Relaxed crystal structures

CsGd2F7 (Cmmm), relaxed in r2SCAN:
{"group": "Cmmm", "cell": {"a": 7.138, "b": 11.686, "c": 4.471}, "sites": [["Cs", "2a", 0, 0, 0], ["Gd", "4j", 0, 0.3077, 0.5], ["F", "2c", 0.5, 0, 0.5], ["F", "4i", 0, 0.2953, 0], ["F", "8q", 0.1889, 0.1475, 0.5]]}

Be2ScF7 (Immm), relaxed in r2SCAN:
{"group": "Immm", "cell": {"a": 10.095, "b": 8.969, "c": 8.458}, "sites": [["Sc", "4j", 0.5, 0, 0.3135], ["Be", "4f", 0.2867, 0.5, 0], ["Be", "4h", 0, 0.2386, 0.5], ["F", "4g", 0, 0.3574, 0], ["F", "8m", 0.3014, 0, 0.3487], ["F", "8l", 0, 0.3398, 0.3512], ["F", "8n", 0.3745, 0.3588, 0]]}

Be2ScF7 (C2/m), relaxed in r2SCAN:
{"group": "C2/m", "cell": {"a": 11.943, "b": 9.006, "c": 7.916, "beta": 127.79}, "sites": [["Be", "4g", 0, 0.2383, 0], ["Be", "4i", 0.2046, 0, 0.1313], ["Sc", "4i", 0.4558, 0, 0.6513], ["F", "4h", 0, 0.3582, 0.5], ["F", "4i", 0.2586, 0, 0.3687], ["F", "4i", 0.3302, 0, 0.1212], ["F", "8j", 0.07, 0.3392, 0.2002], ["F", "8j", 0.1131, 0.1405, 0.0186]]}

LuBe2F7 (C2/m), relaxed in r2SCAN:
{"group": "C2/m", "cell": {"a": 12.959, "b": 9.137, "c": 8.627, "beta": 129.5}, "sites": [["Be", "4g", 0, 0.2346, 0], ["Be", "4i", 0.2058, 0, 0.1606], ["Lu", "4i", 0.4712, 0, 0.6647], ["F", "4h", 0, 0.3546, 0.5], ["F", "4i", 0.2701, 0, 0.3869], ["F", "4i", 0.3147, 0, 0.1368], ["F", "8j", 0.0446, 0.3338, 0.179], ["F", "8j", 0.1177, 0.1385, 0.0579]]}

Be2InF7 (C2/m), relaxed in r2SCAN:
{"group": "C2/m", "cell": {"a": 11.812, "b": 8.996, "c": 7.835, "beta": 128.32}, "sites": [["Be", "4g", 0, 0.2381, 0], ["Be", "4i", 0.1977, 0, 0.1091], ["In", "4i", 0.45, 0, 0.6496], ["F", "4h", 0, 0.3503, 0.5], ["F", "4i", 0.2458, 0, 0.3462], ["F", "4i", 0.3259, 0, 0.1018], ["F", "8j", 0.0883, 0.3387, 0.2059], ["F", "8j", 0.1041, 0.1407, -0.0077]]}

Be2SbF7 (C2/m), relaxed in r2SCAN:
{"group": "C2/m", "cell": {"a": 9.248, "b": 10.198, "c": 6.843, "beta": 113.47}, "sites": [["Be", "4g", 0, 0.2159, 0], ["Be", "4i", 0.2063, 0, 0.0896], ["Sb", "4i", 0.3884, 0, 0.6576], ["F", "4h", 0, 0.384, 0.5], ["F", "4i", 0.2105, 0, 0.3145], ["F", "4i", 0.3826, 0, 0.104], ["F", "8j", 0.0848, 0.2992, 0.2006], ["F", "8j", 0.1241, 0.1238, -0.0342]]}

Be2AlF7 (I4/mmm), relaxed in r2SCAN:
{"group": "I4/mmm", "cell": {"a": 9.487, "c": 6.931}, "sites": [["Al", "4d", 0, 0.5, 0.25], ["Be", "8j", 0.2746, 0.5, 0], ["F", "4c", 0, 0.5, 0], ["F", "8h", 0.3659, 0.3659, 0], ["F", "16n", 0, 0.3095, 0.2985]]}

Be2AlF7 (C2/m), relaxed in r2SCAN:
{"group": "C2/m", "cell": {"a": 11.149, "b": 8.67, "c": 7.134, "beta": 126.26}, "sites": [["Be", "4g", 0, 0.2475, 0], ["Be", "4i", 0.2113, 0, 0.1275], ["Al", "4i", 0.4561, 0, 0.6474], ["F", "4h", 0, 0.3635, 0.5], ["F", "4i", 0.2667, 0, 0.3878], ["F", "4i", 0.3459, 0, 0.1138], ["F", "8j", 0.0793, 0.3514, 0.2202], ["F", "8j", 0.1161, 0.1458, 0.0072]]}

Li2TaF7 (R3m), relaxed in r2SCAN:
{"group": "R3m", "cell": {"a": 5.937, "c": 15.807}, "sites": [["Ta", "3a", 0, 0, 0], ["Li", "3a", 0, 0, 0.237], ["Li", "3a", 0, 0, 0.7608], ["F", "3a", 0, 0, 0.1232], ["F", "9b", 0.1455, -0.1455, -0.0816], ["F", "9b", -0.1817, 0.1817, 0.0325]]}

Li2UF7 (R3m), relaxed in r2SCAN:
{"group": "R3m", "cell": {"a": 6.324, "c": 17.169}, "sites": [["U", "3a", 0, 0, 0], ["Li", "3a", 0, 0, 0.2327], ["Li", "3a", 0, 0, 0.7453], ["F", "3a", 0, 0, 0.1287], ["F", "9b", 0.1576, -0.1576, -0.0724], ["F", "9b", -0.1834, 0.1834, 0.0403]]}

Li2PaF7 (R3m), relaxed in r2SCAN:
{"group": "R3m", "cell": {"a": 6.377, "c": 17.091}, "sites": [["Pa", "3a", 0, 0, 0], ["Li", "3a", 0, 0, 0.2331], ["Li", "3a", 0, 0, 0.7426], ["F", "3a", 0, 0, 0.1268], ["F", "9b", 0.1585, -0.1585, -0.0745], ["F", "9b", -0.1846, 0.1846, 0.0383]]}
